Relaxed crystal structures

BaAl2Se4 (I422), relaxed in r2SCAN+rVV10:
{"group": "I422", "cell": {"a": 8.045, "c": 6.162}, "sites": [["Ba", "2a", 0, 0, 0], ["Al", "4c", 0, 0.5, 0], ["Se", "8j", 0.1614, 0.6614, 0.25]]}

CaIn2S4 (R-3m), relaxed in r2SCAN+rVV10:
{"group": "R-3m", "cell": {"a": 4.015, "c": 38.386}, "sites": [["Ca", "3a", 0, 0, 0], ["In", "6c", 0, 0, 0.2323], ["S", "6c", 0, 0, 0.1281], ["S", "6c", 0, 0, 0.294]]}

MgAl2S4 (R3m), relaxed in r2SCAN+rVV10:
{"group": "R3m", "cell": {"a": 3.707, "c": 35.25}, "sites": [["Al", "3a", 0, 0, 0], ["Mg", "3a", 0, 0, 0.2267], ["Al", "3a", 0, 0, 0.7693], ["S", "3a", 0, 0, 0.3009], ["S", "3a", 0, 0, 0.8686], ["S", "3a", 0, 0, 0.7051], ["S", "3a", 0, 0, 0.1247]]}

SrIn2Se4 (I422), relaxed in r2SCAN+rVV10:
{"group": "I422", "cell": {"a": 7.781, "c": 6.679}, "sites": [["Sr", "2a", 0, 0, 0], ["In", "4c", 0, 0.5, 0], ["Se", "8j", 0.1817, 0.6817, 0.25]]}

CaGa2Se4 (I422), relaxed in r2SCAN+rVV10:
{"group": "I422", "cell": {"a": 7.489, "c": 6.195}, "sites": [["Ca", "2a", 0, 0, 0], ["Ga", "4c", 0, 0.5, 0], ["Se", "8j", 0.1749, 0.6749, 0.25]]}

CaAl2Se4 (R-3m), relaxed in r2SCAN+rVV10:
{"group": "R-3m", "cell": {"a": 3.955, "c": 39.812}, "sites": [["Ca", "3a", 0, 0, 0], ["Al", "6c", 0, 0, 0.2339], ["Se", "6c", 0, 0, 0.125], ["Se", "6c", 0, 0, 0.291]]}
